Relaxed surfaces of PdSn4Te4 (P-43m)

Miller indices refer to the conventional cell with roughly a = 6.5 Å. A slab's termination, or an adsorbate's site, needn't be the most stable one. Unless it was free, the lattice is the bulk crystal's, which may come from another functional.

A (100) slab (2 Pd, 8 Sn and 8 Te atoms), relaxed in r2SCAN+rVV10:
18
Lattice="6.4684 0 0 0 6.4684 0 0 0 24" pbc="T T F"
Te 1.582 1.582 7.173
Te 4.886 4.886 7.173
Sn 4.864 1.604 7.266
Sn 1.604 4.864 7.266
Pd 0 0 8.838
Sn 1.667 1.667 10.285
Sn 4.802 4.802 10.285
Te 4.832 1.636 10.367
Te 1.636 4.832 10.367
Te 1.636 1.636 13.633
Te 4.832 4.832 13.633
Sn 4.802 1.667 13.715
Sn 1.667 4.802 13.715
Pd 0 0 15.162
Sn 1.604 1.604 16.734
Sn 4.864 4.864 16.734
Te 4.886 1.582 16.827
Te 1.582 4.886 16.827

A (310) slab (5 Pd, 20 Sn and 20 Te atoms), relaxed in r2SCAN+rVV10 with the first 23 atoms held:
45
Lattice="6.4684 0 0 0 20.455 0 0 0 26.575" pbc="T T F"
Sn 1.626 5.119 11.231
Te 4.843 5.119 11.231
Pd 0 10.227 11.242
Sn 1.626 15.336 11.253
Te 4.843 15.336 11.253
Te 1.626 2.034 12.259
Sn 4.843 2.034 12.259
Te 1.626 12.284 12.27
Sn 4.843 12.284 12.27
Pd 0 4.091 13.287
Sn 1.626 9.199 13.298
Te 4.843 9.199 13.298
Sn 1.626 19.438 13.276
Te 4.843 19.438 13.276
Te 1.626 6.147 14.316
Sn 4.843 6.147 14.316
Te 1.626 16.353 14.305
Sn 4.843 16.353 14.305
Sn 1.626 3.063 15.344
Te 4.843 3.063 15.344
Sn 1.626 13.301 15.322
Te 4.843 13.301 15.322
Pd 0 18.409 15.333
Te 5.001 17.485 7.176
Sn 1.601 17.398 7.361
Te 1.565 14.543 8.223
Sn 4.849 14.468 8.356
Te 4.936 11.324 9.212
Sn 1.6 11.269 9.301
Pd 6.349 16.632 9.448
Sn 4.84 18.839 9.761
Te 1.649 8.265 10.19
Te 1.817 18.492 10.174
Sn 4.771 8.26 10.352
Sn 4.771 20.376 16.223
Te 1.817 10.145 16.401
Te 1.649 20.372 16.385
Sn 4.84 9.798 16.814
Pd 6.349 12.005 17.127
Sn 1.6 17.368 17.274
Te 4.936 17.313 17.363
Sn 4.849 14.169 18.219
Te 1.565 14.094 18.352
Sn 1.601 11.239 19.214
Te 5.001 11.152 19.399

A (110) slab (3 Pd, 12 Sn and 12 Te atoms), relaxed in r2SCAN+rVV10 with the first 13 atoms held:
27
Lattice="6.4684 0 0 0 9.1477 0 0 0 28.0262" pbc="T T F"
Sn 1.626 0 11.738
Te 4.843 0 11.738
Sn 1.626 4.574 11.714
Te 4.843 4.574 11.714
Te 1.626 2.275 14.013
Sn 4.843 2.275 14.013
Pd 0 4.574 14.013
Te 1.626 6.873 14.013
Sn 4.843 6.873 14.013
Sn 1.626 0 16.288
Te 4.843 0 16.288
Sn 1.626 4.574 16.312
Te 4.843 4.574 16.312
Te 4.957 0 7.206
Sn 1.614 0 7.326
Sn 4.872 2.221 9.304
Te 1.616 2.275 9.329
Te 1.616 6.873 9.329
Sn 4.872 6.927 9.304
Pd 6.467 0 9.575
Pd 6.467 0 18.451
Sn 4.872 2.221 18.723
Te 1.616 2.275 18.697
Te 1.616 6.873 18.697
Sn 4.872 6.927 18.723
Sn 1.614 0 20.701
Te 4.957 0 20.82
